Relaxed surfaces of NbPd3Te (Pmmn)

Miller indices refer to the conventional cell with roughly a = 3.9 Å, b = 4.0 Å, c = 24.9 Å. A slab's termination, or an adsorbate's site, needn't be the most stable one. Unless it was free, the lattice is the bulk crystal's, which may come from another functional.

A (001) slab (4 Nb, 12 Pd and 4 Te atoms), relaxed in RPBE:
20
Lattice="3.9167 0 0 0 3.9899 0 0 0 36.6742" pbc="T T F"
Te 0.979 2.992 7.191
Pd 0.979 0.997 9.029
Nb 2.938 2.992 9.262
Pd 2.938 0.997 11.175
Pd 0.979 2.992 11.241
Nb 0.979 0.997 13.237
Pd 2.938 2.992 13.29
Pd 2.938 0.997 15.24
Pd 0.979 2.992 15.253
Te 2.938 2.992 17.123
Te 0.979 0.997 19.551
Pd 2.938 0.997 21.422
Pd 0.979 2.992 21.434
Pd 0.979 0.997 23.384
Nb 2.938 2.992 23.437
Pd 2.938 0.997 25.433
Pd 0.979 2.992 25.499
Nb 0.979 0.997 27.412
Pd 2.938 2.992 27.646
Te 2.938 0.997 29.483

A (001) slab with H added as an adsorbate (1 H, 8 Nb, 24 Pd and 8 Te atoms), relaxed in RPBE with the first 34 atoms held:
41
Lattice="3.9167 3.9899 0 -3.9167 3.9899 0 0 0 36.6742" pbc="T T F"
Te -2.938 2.992 5.941
Te 0.979 2.992 5.941
Pd 0.979 0.997 7.779
Pd 0.979 4.987 7.779
Nb -0.979 2.992 8.012
Nb 2.938 2.992 8.012
Pd -0.979 0.997 9.925
Pd -0.979 4.987 9.925
Pd -2.938 2.992 9.991
Pd 0.979 2.992 9.991
Nb 0.979 0.997 11.987
Pd -0.979 2.992 12.04
Pd 2.938 2.992 12.04
Nb 0.979 4.987 11.987
Pd -0.979 0.997 13.99
Pd -2.938 2.992 14.003
Pd 0.979 2.992 14.003
Pd -0.979 4.987 13.99
Te -0.979 2.992 15.873
Te 2.938 2.992 15.873
Te 0.979 0.997 18.301
Te 0.979 4.987 18.301
Pd -0.979 0.997 20.172
Pd -2.938 2.992 20.184
Pd 0.979 2.992 20.184
Pd -0.979 4.987 20.172
Pd 0.979 0.997 22.134
Pd 0.979 4.987 22.134
Nb -0.979 2.992 22.187
Nb 2.938 2.992 22.187
Pd -0.979 0.997 24.183
Pd -2.938 2.992 24.249
Pd 0.979 2.992 24.249
Pd -0.979 4.987 24.183
Nb 0.979 1.062 26.191
Nb 0.979 4.922 26.191
H -2.938 2.992 26.506
Pd -0.985 2.992 26.454
Pd -0.974 6.982 26.454
Te -0.979 0.997 28.269
Te -0.979 4.987 28.269

A (001) slab with H added as an adsorbate (1 H, 8 Nb, 24 Pd and 8 Te atoms), relaxed in RPBE with the first 34 atoms held:
41
Lattice="3.9167 3.9899 0 -3.9167 3.9899 0 0 0 36.6742" pbc="T T F"
Te -2.938 2.992 5.941
Te 0.979 2.992 5.941
Pd 0.979 0.997 7.779
Pd 0.979 4.987 7.779
Nb -0.979 2.992 8.012
Nb 2.938 2.992 8.012
Pd -0.979 0.997 9.925
Pd -0.979 4.987 9.925
Pd -2.938 2.992 9.991
Pd 0.979 2.992 9.991
Nb 0.979 0.997 11.987
Pd -0.979 2.992 12.04
Pd 2.938 2.992 12.04
Nb 0.979 4.987 11.987
Pd -0.979 0.997 13.99
Pd -2.938 2.992 14.003
Pd 0.979 2.992 14.003
Pd -0.979 4.987 13.99
Te -0.979 2.992 15.873
Te 2.938 2.992 15.873
Te 0.979 0.997 18.301
Te 0.979 4.987 18.301
Pd -0.979 0.997 20.172
Pd -2.938 2.992 20.184
Pd 0.979 2.992 20.184
Pd -0.979 4.987 20.172
Pd 0.979 0.997 22.134
Pd 0.979 4.987 22.134
Nb -0.979 2.992 22.187
Nb 2.938 2.992 22.187
Pd -0.979 0.997 24.183
Pd -2.938 2.992 24.249
Pd 0.979 2.992 24.249
Pd -0.979 4.987 24.183
Nb 0.979 1.263 26.267
Nb 0.979 4.721 26.266
Pd -1.413 2.991 26.552
Pd -0.545 6.981 26.552
H 0.979 2.992 27.07
Te -0.978 4.985 28.32
Te 2.937 4.985 28.32
